Relaxed structures from a DFT study of an ordered monolayer of the amine C18H39N (R-NH2 → RNH2*, R = octadecyl) on bare monoclinic WO3(001)

They can include metastable forms, forms that only their symmetry keeps from distorting, and reference structures, such as a clean host or a free molecule. Many lattices were held, and may come from another functional. Learned potentials proposed many of the starting structures, and made any amorphous part.

A slab (36 C, 78 H, 2 N, 48 O and 16 W atoms), relaxed in rev-vdW-DF2 with the first 32 atoms held:
180
Lattice="5.1873 5.2081 0 -5.2289 5.2081 0 0 0 60" pbc="T T F"
O -1.098 1.441 1.007
O -0.805 6.32 1
O -2.29 4.812 2.746
O 2.88 4.854 2.699
W -1.08 6.256 2.661
W 4.048 6.331 2.662
O -4.856 5.127 2.781
O -2.564 7.489 2.782
O 0.109 2.528 3.24
O 0.368 5.108 3.168
O 2.628 7.508 3.171
O 0.051 7.768 3.194
W 1.564 3.659 3.407
W -3.744 3.763 3.408
O 4.067 5.947 4.964
O -1.424 6.228 4.976
O 1.916 3.687 5.095
O -3.694 4.072 5.104
W -1.072 1.102 6.664
O 0.459 2.131 6.727
O -2.209 2.538 6.728
O 0.05 4.708 6.725
W -1.014 6.202 6.665
O 0.395 7.387 6.667
O 2.626 5.152 7.223
O -2.19 7.699 7.233
O -0.018 9.959 7.222
W 1.601 3.622 7.293
W -3.709 3.694 7.293
O -2.533 5.107 7.284
O -0.984 1.367 8.868
O -0.675 6.237 8.857
O 1.182 3.58 9.009
O 1.509 8.438 8.996
O 3.11 4.645 10.512
O -2.036 4.594 10.614
O -4.632 5.11 10.604
W 4.227 6.129 10.588
W -1.046 6.185 10.592
O -2.568 7.252 10.597
W 1.573 3.59 11.148
O 0.543 5.139 11.13
O 2.68 7.225 11.139
O 0.023 7.735 11.123
W 1.602 8.741 11.15
O 0.094 2.467 11.221
O 4.219 5.708 12.738
O -1.367 6.104 12.742
O 2.074 3.563 12.853
O -3.546 3.952 12.873
O -1.982 2.445 14.44
O 0.189 4.538 14.445
O 0.586 7.218 14.383
W -0.902 0.933 14.468
O 0.681 1.927 14.46
W -0.874 6.05 14.455
W -3.54 3.531 15.017
W 1.774 3.467 15.007
O -2.377 5.005 15.118
O 2.754 5.07 15.064
O -1.944 7.595 15.053
O 0.111 9.809 15.087
N -0.881 1.504 16.74
O 1.267 3.393 16.693
N -0.267 6.01 16.733
H 0.68 6.421 16.708
O 1.715 8.194 16.688
H -0.121 2.205 16.79
H -1.756 2.034 16.887
H -0.125 5.028 17.01
H -1.352 7.695 17.358
H -2.813 5.572 17.481
H -0.231 10.075 17.527
H 2.519 4.875 17.774
C -1.021 6.739 17.791
C 4.477 5.772 17.882
C -2.212 5.953 18.325
C 3.142 5.405 18.514
H -0.057 1.038 18.639
H -0.328 6.972 18.622
H -1.23 4.044 18.755
H 2.598 6.33 18.791
H -2.858 6.664 18.869
H -3.644 3.64 19.089
C -1.84 4.81 19.276
H 1.516 3.388 19.421
H -1.198 8.914 19.508
C 3.324 4.522 19.747
C -3.071 4.139 19.892
H -1.196 5.212 20.085
C 2.02 3.91 20.257
H -3.736 4.923 20.306
H -2.037 2.376 20.629
H 1.325 4.711 20.575
H 3.805 5.104 20.558
H 0.694 7.094 20.721
H 0.514 1.7 21.044
C -2.751 3.136 21.001
H -2.235 7.382 21.101
C 2.251 2.936 21.411
C 1.186 7.649 21.545
H -2.231 3.657 21.829
C 0.986 2.233 21.894
H 0.453 8.416 21.868
H 0.244 2.985 22.224
H 2.717 3.476 22.259
H -0.274 5.432 22.372
H 2.203 5.935 22.395
H 4.726 5.184 22.686
H -3.226 5.707 22.696
C 1.456 6.691 22.705
C -3.974 6.454 23.028
C 0.196 5.985 23.211
C 0.003 0.528 23.526
H -0.549 6.743 23.525
H 1.922 7.249 23.54
H -0.748 1.276 23.846
H 1.726 1.787 23.874
H -1.27 3.76 24.023
H 1.205 4.265 24.055
H -1.482 8.708 24.34
C 0.457 5.019 24.367
H 0.987 9.228 24.357
C 0.237 9.977 24.676
C -0.802 4.309 24.865
H -1.549 5.063 25.184
H 0.921 5.572 25.207
C -1.017 9.264 25.178
H 3.463 4.808 25.493
H -4.484 5.324 25.515
H 0.208 2.584 25.697
H 2.926 7.278 25.672
C -0.539 3.336 26.015
H -2.471 7.037 26
H 0.002 7.548 26.019
C -0.747 8.301 26.334
C -1.797 2.625 26.513
H -2.547 3.378 26.826
C -2.004 7.593 26.837
H -0.073 3.885 26.857
H 2.478 3.139 27.151
H -0.281 8.858 27.171
H 1.936 5.596 27.328
H -0.784 0.906 27.355
C -1.533 1.659 27.668
H -3.464 5.371 27.673
H -0.991 5.874 27.678
C -1.735 6.631 27.994
C 2.396 6.156 28.167
H -1.07 2.213 28.507
C -2.991 5.928 28.506
H 1.645 6.91 28.473
H -3.735 6.685 28.821
H -1.263 7.189 28.827
H 0.954 3.905 28.997
H 3.408 4.443 29.022
H -1.977 4.21 29.341
C 2.658 5.197 29.329
H 0.728 8.931 29.347
C -2.718 4.967 29.663
C 1.398 4.49 29.827
H 0.638 5.245 30.104
C -3.97 4.263 30.183
H 3.12 5.755 30.167
H -4.703 5.018 30.526
H -2.239 5.522 30.495
H -0.074 2.262 30.705
H 2.408 2.81 30.738
C 1.65 3.564 31.017
H -0.269 7.244 31.024
H 2.226 7.729 30.969
C 1.5 8.486 31.318
C 0.382 2.866 31.509
H -0.373 3.6 31.836
H 2.096 4.15 31.843
C 0.239 7.793 31.835
H -3.191 3.814 32.149
H -0.48 8.526 32.236
H 0.588 2.193 32.356
H 0.468 7.071 32.634

A slab (36 C, 78 H, 2 N, 48 O and 16 W atoms), relaxed in rev-vdW-DF2 with the first 32 atoms held:
180
Lattice="5.1873 5.2081 0 -5.2289 5.2081 0 0 0 60" pbc="T T F"
O -1.098 1.441 1.007
O -0.805 6.32 1
O -2.29 4.812 2.746
O 2.88 4.854 2.699
W -1.08 6.256 2.661
W 4.048 6.331 2.662
O -4.856 5.127 2.781
O -2.564 7.489 2.782
O 0.109 2.528 3.24
O 0.368 5.108 3.168
O 2.628 7.508 3.171
O 0.051 7.768 3.194
W 1.564 3.659 3.407
W -3.744 3.763 3.408
O 4.067 5.947 4.964
O -1.424 6.228 4.976
O 1.916 3.687 5.095
O -3.694 4.072 5.104
W -1.072 1.102 6.664
O 0.459 2.131 6.727
O -2.209 2.538 6.728
O 0.05 4.708 6.725
W -1.014 6.202 6.665
O 0.395 7.387 6.667
O 2.626 5.152 7.223
O -2.19 7.699 7.233
O -0.018 9.959 7.222
W 1.601 3.622 7.293
W -3.709 3.694 7.293
O -2.533 5.107 7.284
O -0.984 1.367 8.868
O -0.675 6.237 8.857
O 1.183 3.581 9.009
O 1.51 8.439 8.996
O 3.113 4.645 10.513
O -2.035 4.595 10.614
O -4.629 5.112 10.604
W 4.229 6.129 10.588
W -1.044 6.185 10.592
O -2.566 7.254 10.596
W 1.576 3.591 11.147
O 0.545 5.141 11.128
O 2.68 7.225 11.138
O 0.024 7.738 11.122
O 0.095 2.469 11.219
W 1.603 8.742 11.15
O 4.223 5.711 12.737
O -1.362 6.108 12.742
O 2.077 3.565 12.852
O -3.541 3.953 12.874
O -1.975 2.449 14.44
O 0.195 4.541 14.443
O 0.593 7.223 14.381
W -0.894 0.936 14.468
O 0.688 1.93 14.46
W -0.864 6.055 14.454
W -3.53 3.537 15.018
W 1.78 3.471 15.008
O -2.369 5.011 15.12
O 2.76 5.074 15.064
O -1.937 7.6 15.052
O 0.118 9.812 15.086
N -0.875 1.508 16.737
O 1.274 3.398 16.694
N -0.253 6.017 16.726
H 0.7 6.414 16.698
O 1.723 8.2 16.688
H -0.121 2.217 16.785
H -1.755 2.031 16.884
H -0.124 5.035 17.01
H -1.326 7.714 17.34
H -2.794 5.598 17.494
H -0.213 10.084 17.524
H 2.539 4.876 17.794
C -0.996 6.762 17.781
C 4.495 5.781 17.881
C -2.184 5.982 18.33
C 3.167 5.411 18.526
H -0.035 1.051 18.631
H -0.296 7.001 18.605
H -1.195 4.075 18.756
H 2.622 6.335 18.804
H -2.823 6.696 18.878
H -3.606 3.671 19.117
C -1.8 4.843 19.282
H 1.542 3.415 19.477
H -1.167 8.92 19.513
C 3.366 4.535 19.761
C -3.024 4.173 19.912
H -1.149 5.248 20.083
C 2.068 3.935 20.3
H -3.685 4.958 20.331
H -1.995 2.402 20.636
H 1.387 4.743 20.63
H 3.867 5.118 20.559
H 0.73 7.155 20.783
C -2.692 3.173 21.019
H 0.56 1.741 21.128
H -2.185 7.4 21.126
C 2.316 2.962 21.452
C 1.248 7.707 21.593
H -2.147 3.692 21.833
H 0.534 8.486 21.928
C 1.055 2.273 21.965
H 0.327 3.034 22.308
H 2.807 3.499 22.288
H 2.255 5.98 22.431
H -0.233 5.526 22.459
H 4.779 5.254 22.805
H -3.164 5.735 22.752
C 1.528 6.751 22.752
C -3.891 6.497 23.099
C 0.266 6.072 23.286
C 0.088 0.593 23.632
H -0.457 6.845 23.612
H 2.022 7.305 23.574
H -3.389 7.033 23.93
H -0.642 1.355 23.969
H -1.227 3.879 24.135
H 1.258 4.335 24.115
C 0.531 5.105 24.439
H 1.064 9.277 24.439
H -1.414 8.802 24.489
C -4.851 4.833 24.777
C -0.731 4.422 24.965
H -1.456 5.191 25.296
H 1.023 5.651 25.269
C -0.916 9.35 25.314
H 3.585 4.906 25.649
H -4.352 5.38 25.602
H -2.216 2.22 25.816
H 0.266 2.682 25.782
C -0.46 3.45 26.113
H 0.095 7.616 26.128
H -2.384 7.147 26.172
C -0.632 8.382 26.462
C -1.719 2.764 26.644
H 0.036 3.994 26.942
H -2.444 3.532 26.977
C -1.888 7.696 26.997
H 2.614 3.255 27.326
H -0.133 8.929 27.287
H -0.713 1.029 27.46
H 1.996 5.762 27.49
C -1.443 1.793 27.792
H -0.885 5.961 27.819
H -3.366 5.501 27.864
C -1.609 6.731 28.149
C 2.488 6.31 28.32
H -0.95 2.339 28.621
H 1.757 7.074 28.648
C -2.867 6.05 28.688
H -3.59 6.82 29.018
H -1.109 7.281 28.972
H 3.499 4.582 29.144
H 1.039 4.069 29.165
H -1.861 4.318 29.505
C 2.763 5.342 29.47
H 0.837 9.072 29.552
C -2.587 5.085 29.84
C 1.506 4.644 29.99
H 0.759 5.404 30.287
H 3.246 5.89 30.303
C -3.839 4.395 30.38
H -4.556 5.159 30.737
H -2.088 5.632 30.664
H 0.04 2.414 30.876
H 2.523 2.953 30.873
H 2.351 7.85 31.146
C 1.772 3.708 31.17
H -0.149 7.391 31.242
C 1.638 8.613 31.509
C 0.509 3.013 31.676
H -0.239 3.748 32.017
H 2.233 4.287 31.992
C 0.38 7.932 32.045
H -3.034 3.935 32.332
H 0.725 2.336 32.517
H -0.324 8.672 32.461
H 0.615 7.206 32.839

A slab (36 C, 78 H, 2 N, 48 O and 16 W atoms), relaxed in rev-vdW-DF2 with the first 32 atoms held:
180
Lattice="5.1873 5.2081 0 -5.2289 5.2081 0 0 0 60" pbc="T T F"
O -1.098 1.441 1.007
O -0.805 6.32 1
O -2.29 4.812 2.746
O 2.88 4.854 2.699
W -1.08 6.256 2.661
W 4.048 6.331 2.662
O -4.856 5.127 2.781
O -2.564 7.489 2.782
O 0.109 2.528 3.24
O 0.368 5.108 3.168
O 2.628 7.508 3.171
O 0.051 7.768 3.194
W 1.564 3.659 3.407
W -3.744 3.763 3.408
O 4.067 5.947 4.964
O -1.424 6.228 4.976
O 1.916 3.687 5.095
O -3.694 4.072 5.104
W -1.072 1.102 6.664
O 0.459 2.131 6.727
O -2.209 2.538 6.728
O 0.05 4.708 6.725
W -1.014 6.202 6.665
O 0.395 7.387 6.667
O 2.626 5.152 7.223
O -2.19 7.699 7.233
O -0.018 9.959 7.222
W 1.601 3.622 7.293
W -3.709 3.694 7.293
O -2.533 5.107 7.284
O -0.984 1.367 8.868
O -0.675 6.237 8.857
O 1.217 3.546 9.014
O 1.501 8.444 8.998
O 3.151 4.629 10.536
O -2.023 4.584 10.595
O -4.612 5.123 10.636
W -1.003 6.142 10.598
W 4.229 6.143 10.592
O -2.536 7.235 10.726
O 0.592 5.153 11.024
O 2.683 7.218 11.116
O 0.033 7.734 11.146
O 0.097 2.486 11.211
W 1.603 3.575 11.156
W 1.596 8.744 11.154
O 4.237 5.744 12.757
O -1.193 5.931 12.767
O 1.952 3.7 12.886
O -3.484 3.923 12.882
O 0.686 7.172 14.423
W -0.794 0.892 14.498
O 0.73 1.95 14.483
O -1.884 2.467 14.518
W -0.836 6.118 14.502
O 0.193 4.56 14.846
O -1.882 7.692 14.752
W -3.402 3.513 15.027
O 0.172 9.771 15.027
W 1.8 3.524 15.065
O 2.815 5.097 15.127
O -2.37 5.066 15.156
O 1.746 8.214 16.713
N -0.754 1.419 16.787
O 1.631 3.143 16.773
N -0.667 6.559 16.816
H 0.018 2.101 16.87
H 0.163 7.175 16.879
H -1.627 1.943 16.962
H -1.481 7.16 17.013
H -0.133 4.611 17.449
H -0.197 9.899 17.409
H -2.615 4.868 17.758
H 2.555 4.944 17.792
C -0.564 5.525 17.885
C 4.603 5.601 17.859
C -1.911 5.224 18.527
C 3.284 5.277 18.547
H 0.151 0.764 18.597
H 0.148 5.876 18.657
H -2.337 6.156 18.948
H 2.873 6.197 19.007
H -1.203 3.307 19.238
H -1.228 8.544 19.185
H 1.513 8.392 19.348
H 1.534 3.225 19.351
C -1.778 4.172 19.629
C 3.443 4.194 19.614
C -3.116 3.668 20.171
C 2.112 3.688 20.173
H 4.075 4.575 20.44
H -3.734 4.527 20.498
H 1.508 4.546 20.529
H -1.17 4.581 20.46
H 0.499 1.526 20.947
H 0.465 6.722 20.958
H -2.243 7.093 20.998
H 2.955 7.102 21.043
C 2.289 2.687 21.314
C 2.242 7.9 21.333
C 0.984 2.053 21.794
C 0.941 7.255 21.807
H 0.274 2.846 22.101
H 0.221 8.041 22.108
H -2.469 3.218 22.184
H 2.785 3.19 22.168
H -0.583 5.045 22.599
H 4.637 5.057 22.585
H -3.299 5.513 22.65
H 1.896 5.515 22.668
C -4.035 6.285 22.951
C 1.154 6.283 22.966
C -0.085 0.394 23.431
C -0.121 5.592 23.445
H -0.824 1.16 23.737
H -0.864 6.354 23.752
H -3.571 6.825 23.8
H 1.613 6.828 23.815
H -1.592 3.361 24.239
H -1.607 8.582 24.222
H 0.88 3.87 24.292
H 0.867 9.085 24.28
C 0.127 4.623 24.6
C 0.116 9.84 24.586
C -1.133 3.909 25.085
C -1.147 9.128 25.07
H -1.885 4.657 25.402
H 3.332 4.671 25.386
H -4.616 5.182 25.433
H 0.583 5.174 25.446
H -0.112 2.19 25.915
H -2.594 6.879 25.855
H 2.609 6.869 25.87
H -0.128 7.408 25.899
C -0.869 2.935 26.232
C -0.884 8.153 26.216
C -2.124 2.212 26.717
C -2.139 7.43 26.701
H -2.88 2.957 27.031
H 2.334 2.966 27.018
H -0.413 3.483 27.079
H -0.428 8.702 27.064
H -3.596 5.199 27.506
H 1.604 5.19 27.519
H -1.124 5.705 27.529
H 4.077 5.696 27.549
C -1.872 6.457 27.849
C 3.329 6.448 27.866
C -3.13 5.748 28.347
C 2.069 5.74 28.362
H -1.393 1.79 28.708
H -3.875 6.504 28.663
H 1.323 6.495 28.676
H -1.404 7.006 28.69
H 0.579 3.536 29.182
H -2.137 4.013 29.179
H 3.06 4.004 29.193
H 0.572 8.751 29.173
C -2.87 4.778 29.5
C 2.326 4.769 29.514
C 1.058 4.083 30.018
C 1.051 9.3 30.008
H -4.869 4.86 30.324
H 0.326 4.851 30.333
H -2.389 5.322 30.337
H 2.805 5.312 30.352
H 2.026 7.561 30.845
H -0.489 1.908 30.884
H 2.02 2.336 30.855
H -0.478 7.109 30.854
C 1.305 3.116 31.177
C 1.301 8.332 31.166
C 0.022 2.462 31.689
C 0.022 7.663 31.668
H -3.4 3.671 31.996
H 1.8 3.659 32.002
H -0.695 8.411 32.044
H -0.685 3.22 32.063
H 0.223 1.754 32.509
H 0.225 6.949 32.482

A slab (18 C, 39 H, 1 N, 48 O and 16 W atoms), relaxed in rev-vdW-DF2 with the first 32 atoms held:
122
Lattice="5.1873 5.2081 0 -5.2289 5.2081 0 0 0 60" pbc="T T F"
O -1.098 1.441 1.007
O -0.805 6.32 1
O -2.29 4.812 2.746
O 2.88 4.854 2.699
W -1.08 6.256 2.661
W 4.048 6.331 2.662
O -4.856 5.127 2.781
O -2.564 7.489 2.782
O 0.109 2.528 3.24
O 0.368 5.108 3.168
O 2.628 7.508 3.171
O 0.051 7.768 3.194
W 1.564 3.659 3.407
W -3.744 3.763 3.408
O 4.067 5.947 4.964
O -1.424 6.228 4.976
O 1.916 3.687 5.095
O -3.694 4.072 5.104
W -1.072 1.102 6.664
O 0.459 2.131 6.727
O -2.209 2.538 6.728
O 0.05 4.708 6.725
W -1.014 6.202 6.665
O 0.395 7.387 6.667
O 2.626 5.152 7.223
O -2.19 7.699 7.233
O -0.018 9.959 7.222
W 1.601 3.622 7.293
W -3.709 3.694 7.293
O -2.533 5.107 7.284
O -0.984 1.367 8.868
O -0.675 6.237 8.857
O 1.191 3.593 9.011
O 1.504 8.456 9.001
O -2.05 4.613 10.635
O 3.107 4.658 10.556
W -1.055 6.195 10.578
W 4.225 6.151 10.595
O -2.57 7.273 10.615
O -4.638 5.117 10.651
O 0.522 5.158 11.14
O 2.674 7.23 11.127
O 0.014 7.739 11.134
O 0.081 2.485 11.209
W 1.567 3.612 11.174
W 1.592 8.745 11.182
O -1.424 6.138 12.747
O 4.226 5.752 12.777
O 1.995 3.586 12.889
O -3.521 3.89 12.914
W -1.007 6.151 14.445
W 4.323 6.042 14.534
O 0.637 1.966 14.567
O -1.98 2.413 14.569
O 0.108 4.619 14.621
O 0.529 7.193 14.577
W -3.452 3.459 15.134
W 1.632 3.543 15.121
O 2.748 5.065 15.081
O -2.013 7.615 15.097
O 0.149 9.779 15.061
O -2.378 5.035 15.213
N -0.79 1.311 16.848
O 1.275 3.446 16.814
O 1.757 8.254 16.814
H -1.122 2.281 16.929
H -1.097 8.993 17.042
H 0.206 1.358 17.105
H 2.608 5.695 17.587
C 3.67 5.715 17.876
H -1.96 6.943 17.851
C 4.212 4.302 18.011
H 0.062 9.538 18.253
H -2.73 4.626 18.658
H 3.736 6.241 18.846
C -1.655 7.198 18.886
H 2.377 3.768 19.022
H -0.597 6.887 18.983
C 3.448 3.503 19.072
H 1.623 7.567 19.48
C -2.444 4.897 19.693
H -1.393 4.566 19.813
H -3.578 6.738 19.752
C -2.524 6.412 19.867
H -1.438 8.995 20.086
H 0.82 5.284 20.306
C 1.918 7.831 20.514
H -2.219 2.29 20.628
H -4.38 4.479 20.565
C -3.332 4.14 20.68
H -2.243 6.679 20.905
H 0.002 2.999 21.144
C 1.114 5.554 21.34
H 2.164 5.221 21.449
H -0.009 7.403 21.401
C 1.042 7.07 21.507
H -3.044 4.409 21.716
H 4.368 5.939 21.989
C 0.309 3.275 22.173
H -0.813 5.124 22.226
H 1.361 2.944 22.269
C 0.237 4.792 22.332
H 1.337 7.339 22.541
H 3.614 3.662 22.83
C -0.493 1 23.014
H 0.558 0.664 23.093
H -1.605 2.856 23.092
C -0.554 2.518 23.181
H 0.534 5.065 23.364
H -2.414 6.572 23.64
C 3.911 3.93 23.863
H 2.791 5.78 23.95
C 3.844 5.447 24.031
H -0.268 8.803 23.97
H -0.237 2.784 24.207
H 1.985 3.505 24.742
C -2.125 6.858 24.666
H -1.101 6.486 24.832
C 3.031 3.165 24.853
H 4.17 5.718 25.053
H -2.794 6.327 25.362
H 3.329 3.428 25.884

A slab (18 C, 39 H, 1 N, 48 O and 16 W atoms), relaxed in rev-vdW-DF2 with the first 32 atoms held:
122
Lattice="5.1873 5.2081 0 -5.2289 5.2081 0 0 0 60" pbc="T T F"
O -1.098 1.441 1.007
O -0.805 6.32 1
O -2.29 4.812 2.746
O 2.88 4.854 2.699
W -1.08 6.256 2.661
W 4.048 6.331 2.662
O -4.856 5.127 2.781
O -2.564 7.489 2.782
O 0.109 2.528 3.24
O 0.368 5.108 3.168
O 2.628 7.508 3.171
O 0.051 7.768 3.194
W 1.564 3.659 3.407
W -3.744 3.763 3.408
O 4.067 5.947 4.964
O -1.424 6.228 4.976
O 1.916 3.687 5.095
O -3.694 4.072 5.104
W -1.072 1.102 6.664
O 0.459 2.131 6.727
O -2.209 2.538 6.728
O 0.05 4.708 6.725
W -1.014 6.202 6.665
O 0.395 7.387 6.667
O 2.626 5.152 7.223
O -2.19 7.699 7.233
O -0.018 9.959 7.222
W 1.601 3.622 7.293
W -3.709 3.694 7.293
O -2.533 5.107 7.284
O -0.984 1.367 8.868
O -0.675 6.237 8.857
O 1.19 3.592 9.011
O 1.503 8.454 9.001
O -2.05 4.612 10.633
O 3.107 4.657 10.554
O -4.638 5.117 10.65
W 4.225 6.15 10.594
W -1.055 6.194 10.578
O -2.57 7.271 10.614
O 0.521 5.156 11.141
O 2.674 7.228 11.125
O 0.013 7.738 11.134
O 0.081 2.484 11.209
W 1.567 3.611 11.173
W 1.592 8.745 11.179
O -1.427 6.134 12.748
O 4.226 5.749 12.776
O 1.997 3.585 12.888
O -3.519 3.889 12.91
W -1.008 6.147 14.444
W 4.326 6.039 14.531
O 0.637 1.965 14.563
O -1.981 2.409 14.57
O 0.109 4.617 14.618
O 0.527 7.19 14.577
W -3.451 3.453 15.137
W 1.633 3.541 15.121
O 2.751 5.061 15.083
O -2.016 7.61 15.097
O 0.153 9.776 15.059
O -2.376 5.028 15.218
N -0.778 1.304 16.845
O 1.272 3.444 16.813
O 1.754 8.243 16.815
H -1.105 2.276 16.933
H -1.084 8.989 17.017
H 0.22 1.346 17.097
H 2.622 5.687 17.587
H -1.938 6.93 17.805
C 3.686 5.702 17.871
C 4.228 4.288 17.99
H 0.077 9.523 18.229
H -2.704 4.601 18.602
H 3.759 6.22 18.845
C -1.633 7.176 18.842
H -0.575 6.865 18.936
H 2.396 3.741 18.997
C -1.762 8.687 19.043
H 1.652 7.54 19.423
C -2.419 4.87 19.638
H -3.557 6.707 19.698
H -1.369 4.54 19.759
C -2.503 6.384 19.815
H -1.418 8.961 20.06
H 0.848 5.26 20.237
H -4.357 4.451 20.505
C 1.942 7.804 20.457
H -2.195 2.264 20.576
C -3.309 4.112 20.623
H -2.227 6.648 20.856
H 0.035 2.97 21.059
C 1.139 5.525 21.273
H 0.013 7.373 21.337
H 2.189 5.195 21.383
C 1.063 7.041 21.446
H -3.024 4.382 21.659
H 4.406 5.898 21.897
C 0.337 3.24 22.091
H 1.39 2.911 22.189
H -0.789 5.086 22.152
C 0.262 4.756 22.259
H 1.355 7.307 22.482
H -1.574 8.823 22.742
C -0.462 0.96 22.924
H 0.589 0.628 23.01
H -1.58 2.813 22.998
C -0.529 2.477 23.092
H 0.555 5.024 23.293
H -2.376 6.526 23.56
H 2.817 5.734 23.847
C -1.285 9.097 23.776
C 3.87 5.406 23.937
H -0.234 8.766 23.892
H -0.218 2.743 24.121
H 2.014 3.463 24.645
C -2.092 6.818 24.585
C 3.06 3.126 24.763
H -1.067 6.45 24.758
H 4.188 5.682 24.961
H -2.762 6.29 25.282
H 3.351 3.395 25.795

A slab (18 C, 39 H, 1 N, 48 O and 16 W atoms), relaxed in rev-vdW-DF2 with the first 32 atoms held:
122
Lattice="5.1873 5.2081 0 -5.2289 5.2081 0 0 0 60" pbc="T T F"
O -1.098 1.441 1.007
O -0.805 6.32 1
O -2.29 4.812 2.746
O 2.88 4.854 2.699
W -1.08 6.256 2.661
W 4.048 6.331 2.662
O -4.856 5.127 2.781
O -2.564 7.489 2.782
O 0.109 2.528 3.24
O 0.368 5.108 3.168
O 2.628 7.508 3.171
O 0.051 7.768 3.194
W 1.564 3.659 3.407
W -3.744 3.763 3.408
O 4.067 5.947 4.964
O -1.424 6.228 4.976
O 1.916 3.687 5.095
O -3.694 4.072 5.104
W -1.072 1.102 6.664
O 0.459 2.131 6.727
O -2.209 2.538 6.728
O 0.05 4.708 6.725
W -1.014 6.202 6.665
O 0.395 7.387 6.667
O 2.626 5.152 7.223
O -2.19 7.699 7.233
O -0.018 9.959 7.222
W 1.601 3.622 7.293
W -3.709 3.694 7.293
O -2.533 5.107 7.284
O -0.984 1.367 8.868
O -0.675 6.237 8.857
O 1.192 3.598 9.011
O 1.5 8.444 8.999
O -2.054 4.605 10.616
O 3.107 4.664 10.559
O -4.637 5.111 10.63
W -1.064 6.185 10.576
W 4.236 6.154 10.595
O -2.569 7.273 10.607
O 0.517 5.155 11.149
O 2.677 7.229 11.135
O 0.009 7.73 11.141
O 0.088 2.486 11.203
W 1.575 3.618 11.173
W 1.585 8.735 11.172
O -1.469 6.111 12.74
O 4.263 5.76 12.77
O 2.014 3.582 12.886
O -3.535 3.907 12.899
W -1.017 6.12 14.429
W -0.835 0.88 14.522
O -1.99 2.417 14.526
O 0.505 7.205 14.484
O 0.657 1.988 14.575
O 0.131 4.627 14.6
W 1.686 3.565 15.123
O 2.776 5.074 15.063
O -2.004 7.593 15.128
W 1.695 8.651 15.093
O 0.146 9.799 15.079
O -2.376 4.999 15.2
N -0.95 1.36 16.828
O 1.296 3.524 16.81
O 1.692 8.157 16.755
H -0.486 2.27 16.971
H 3.237 6.748 16.993
H -3.647 5.792 17.152
H 4.576 4.598 17.541
C 4.755 5.632 17.879
H -1.679 4.805 18.037
C -4.179 5.887 18.115
H 1.186 1.729 18.428
H 4.182 5.783 18.813
H 0.581 4.145 18.911
H -3.821 3.921 18.968
C -3.521 4.969 19.143
C -1.997 5.078 19.063
H -1.695 6.135 19.203
H 2.827 3.255 19.673
H -1.527 3.141 19.902
C 0.272 4.349 19.951
C -1.245 4.202 20.062
H 0.552 5.402 20.147
H -3.865 5.233 20.163
H -0.096 7.643 20.497
H 0.727 2.386 20.741
C 2.565 3.524 20.716
H 2.889 4.575 20.847
C 1.049 3.435 20.895
H -1.572 4.445 21.093
H 2.174 6.815 21.341
C -0.377 7.925 21.532
H -2.219 6.79 21.557
C -1.894 7.84 21.687
H -0.052 8.976 21.655
H 0.79 3.673 21.946
H -0.747 0.786 22.184
H 0.044 5.993 22.411
C 1.895 7.111 22.372
H -2.96 2.953 22.48
C 0.378 7.042 22.524
H -2.169 8.111 22.726
H -3.701 5.23 23.019
C -1.02 1.095 23.213
H -0.688 2.145 23.31
H 2.312 5.187 23.27
C 2.649 6.236 23.373
H 0.1 7.334 23.556
H -1.403 4.421 23.825
C -3.972 5.512 24.056
H -0.633 9.594 24.12
C 4.926 5.439 24.219
H -3.64 6.561 24.178
H 2.377 6.541 24.403
H -3.545 3.574 24.909
C -1.693 4.697 24.853
C -3.208 4.62 25.035
H -1.323 5.721 25.032
H -0.535 0.541 25.246
H -1.162 4.022 25.544
H -3.474 4.903 26.069
